Relaxed crystal structures

Cu2O3 (Fdd2), relaxed in r2SCAN+U+rVV10:
{"group": "Fdd2", "cell": {"a": 11.857, "b": 9.555, "c": 3.421}, "sites": [["Cu", "16b", 0.047, 0.1334, 0], ["O", "16b", 0.0821, 0.2674, 0.3814], ["O", "8a", 0, 0, 0.6681]]}

Cu5O6 (C2/m), relaxed in r2SCAN+U+rVV10:
{"group": "C2/m", "cell": {"a": 16.684, "b": 2.785, "c": 5.117, "beta": 103.59}, "sites": [["Cu", "2a", 0, 0, 0], ["Cu", "4i", 0.5908, 0, 0.5554], ["Cu", "4i", 0.1753, 0, 0.1144], ["O", "4i", 0.4962, 0, 0.2532], ["O", "4i", 0.6712, 0, 0.3463], ["O", "4i", 0.6769, 0, 0.875]]}

LuCu3O6 (C2/m), relaxed in r2SCAN+U+rVV10:
{"group": "C2/m", "cell": {"a": 10.45, "b": 7.994, "c": 5.761, "beta": 106.71}, "sites": [["Lu", "2a", 0, 0, 0], ["Lu", "2b", 0, 0.5, 0], ["Cu", "4i", 0.2885, 0, 0.2623], ["Cu", "8j", 0.2881, 0.3286, 0.2704], ["O", "4i", 0.6796, 0, 0.311], ["O", "4i", 0.9018, 0, 0.2809], ["O", "8j", 0.1628, 0.1632, 0.2478], ["O", "8j", 0.3987, 0.1645, 0.2112]]}

LuCuO3 (Cmcm), relaxed in r2SCAN+U+rVV10:
{"group": "Cmcm", "cell": {"a": 3.656, "b": 16.545, "c": 3.735}, "sites": [["Lu", "4c", 0, 0.3271, 0.25], ["Cu", "4c", 0, 0.0622, 0.25], ["O", "4c", 0, 0.9167, 0.25], ["O", "4c", 0, 0.5901, 0.25], ["O", "4c", 0, 0.7513, 0.25]]}

CuO (C2/c), relaxed in r2SCAN+U+rVV10:
{"group": "C2/c", "cell": {"a": 4.568, "b": 3.51, "c": 5.15, "beta": 97.76}, "sites": [["Cu", "4c", 0.25, 0.25, 0], ["O", "4e", 0, 0.4382, 0.25]]}

CuO2 (Pbca), relaxed in r2SCAN+U+rVV10:
{"group": "Pbca", "cell": {"a": 4.606, "b": 4.621, "c": 5.416}, "sites": [["Cu", "4a", 0, 0, 0], ["O", "8c", 0.4067, 0.4054, 0.4282]]}

Cu9O8(O2) (P-1), relaxed in r2SCAN+U+rVV10:
{"group": "P-1", "cell": {"a": 13.001, "b": 2.895, "c": 5.162, "alpha": 99.81, "beta": 87.65, "gamma": 79.38}, "sites": [["Cu", "1g", 0, 0.5, 0.5], ["Cu", "2i", 0.1071, 0.0428, 0.9528], ["Cu", "2i", 0.2166, 0.5853, 0.4045], ["Cu", "2i", 0.32, 0.135, 0.8542], ["Cu", "2i", 0.4312, 0.7018, 0.3375], ["O", "2i", 0.0188, 0.9164, 0.2405], ["O", "2i", 0.1934, 0.1725, 0.6632], ["O", "2i", 0.2352, 0.0018, 0.1425], ["O", "2i", 0.3977, 0.3122, 0.58], ["O", "2i", 0.4481, 0.0853, 0.0699]]}

Cu9O8(O2) (P-1), relaxed in r2SCAN+U+rVV10:
{"group": "P-1", "cell": {"a": 6.363, "b": 2.905, "c": 21.501, "alpha": 93.04, "beta": 89.92, "gamma": 76.12}, "sites": [["Cu", "1a", 0, 0, 0], ["Cu", "1e", 0.5, 0.5, 0], ["Cu", "2i", 0.2499, 0.2069, 0.1056], ["Cu", "2i", 0.7499, 0.7055, 0.1053], ["Cu", "2i", 0.5035, 0.4089, 0.2108], ["Cu", "2i", 1.0003, 0.911, 0.2112], ["Cu", "2i", 0.7513, 0.6119, 0.3208], ["Cu", "2i", 0.257, 0.0932, 0.3153], ["Cu", "2i", 0.0153, 0.7713, 0.4263], ["Cu", "2i", 0.4545, 0.2952, 0.4323], ["O", "2i", 0.792, 0.6067, 0.0162], ["O", "2i", 0.458, 0.6004, 0.0892], ["O", "2i", 0.042, 0.8135, 0.1219], ["O", "2i", 0.7098, 0.8024, 0.1945], ["O", "2i", 0.296, 0.0154, 0.2269], ["O", "2i", 0.957, 0.0063, 0.2999], ["O", "2i", 0.5488, 0.2166, 0.3416], ["O", "2i", 0.2018, 0.1502, 0.4012], ["O", "2i", 0.8619, 0.3836, 0.4629], ["O", "2i", 0.6429, 0.6043, 0.4752]]}

Cu9O8(O2) (P-1), relaxed in r2SCAN+U+rVV10:
{"group": "P-1", "cell": {"a": 6.159, "b": 2.906, "c": 22.546, "alpha": 91.19, "beta": 94.17, "gamma": 78.74}, "sites": [["Cu", "1a", 0, 0, 0], ["Cu", "1e", 0.5, 0.5, 0], ["Cu", "2i", 0.2766, 0.1402, 0.1046], ["Cu", "2i", 0.7765, 0.6402, 0.1047], ["Cu", "2i", 0.5529, 0.2805, 0.2093], ["Cu", "2i", 0.0536, 0.7812, 0.2092], ["Cu", "2i", 0.8322, 0.419, 0.3123], ["Cu", "2i", 0.3266, 0.9481, 0.314], ["Cu", "2i", 0.1313, 0.6562, 0.4292], ["Cu", "2i", 0.6107, 1.1073, 0.414], ["O", "2i", 0.8032, 0.5832, 0.0196], ["O", "2i", 0.4734, 0.557, 0.0851], ["O", "2i", 0.0797, 0.7234, 0.1241], ["O", "2i", 0.7502, 0.6974, 0.1898], ["O", "2i", 0.3558, 0.8636, 0.2287], ["O", "2i", 0.0297, 0.8401, 0.2946], ["O", "2i", 0.634, 0.9966, 0.3302], ["O", "2i", 0.3025, 0.0775, 0.3993], ["O", "2i", 0.9084, 0.2643, 0.4363], ["O", "2i", 0.7411, 0.4385, 0.4789]]}

Cu9O8(O2) (P-1), relaxed in r2SCAN+U+rVV10:
{"group": "P-1", "cell": {"a": 2.821, "b": 5.137, "c": 14.095, "alpha": 99.97, "beta": 94.56, "gamma": 90.32}, "sites": [["Cu", "1a", 0, 0, 0], ["Cu", "2i", 0.1103, 0.0562, 0.2089], ["Cu", "2i", 0.2159, 0.1267, 0.4129], ["Cu", "2i", 0.3344, 0.412, 0.6855], ["Cu", "2i", 0.4449, 0.4729, 0.8958], ["O", "2i", 0.2854, 0.1114, 0.5843], ["O", "2i", 0.2846, 0.6431, 0.5931], ["O", "2i", 0.3899, 0.195, 0.7851], ["O", "2i", 0.3897, 0.6931, 0.7979], ["O", "2i", 0.4996, 0.2488, 0.9926]]}

Cu9O8(O2) (P-1), relaxed in r2SCAN+U+rVV10:
{"group": "P-1", "cell": {"a": 5.596, "b": 7.114, "c": 6.085, "alpha": 65.85, "beta": 64.09, "gamma": 81.96}, "sites": [["Cu", "2i", 0.8021, 0.392, 0.002], ["Cu", "2i", 0.6248, 0.8058, -0.0057], ["Cu", "2i", 0.8911, 0.2068, 0.5082], ["Cu", "2i", 0.705, 0.5943, 0.5011], ["Cu", "1f", 0.5, 0, 0.5], ["O", "2i", 0.8407, 0.143, 0.2674], ["O", "2i", 0.6436, 0.5348, 0.245], ["O", "2i", 0.4331, 0.9319, 0.2497], ["O", "2i", 0.2236, 0.3326, 0.2552], ["O", "2i", 1.0469, 0.7223, 0.2621]]}

Cu9O8(O2) (P21/c), relaxed in r2SCAN+U+rVV10:
{"group": "P2_1/c", "cell": {"a": 20.164, "b": 3.727, "c": 5.169, "beta": 92.21}, "sites": [["Cu", "2a", 0, 0, 0], ["Cu", "4e", 0.1079, 0.4999, 0.964], ["Cu", "4e", 0.2156, -0.0001, 0.9262], ["Cu", "4e", 0.3232, 0.4999, 0.8837], ["Cu", "4e", 0.4302, -0.0017, 0.8337], ["O", "4e", 0.0539, 0.7016, 0.2321], ["O", "4e", 0.1618, 0.1998, 0.1954], ["O", "4e", 0.2694, 0.6949, 0.1554], ["O", "4e", 0.3767, 0.1826, 0.1084], ["O", "4e", 0.4851, 0.6552, 0.0582]]}
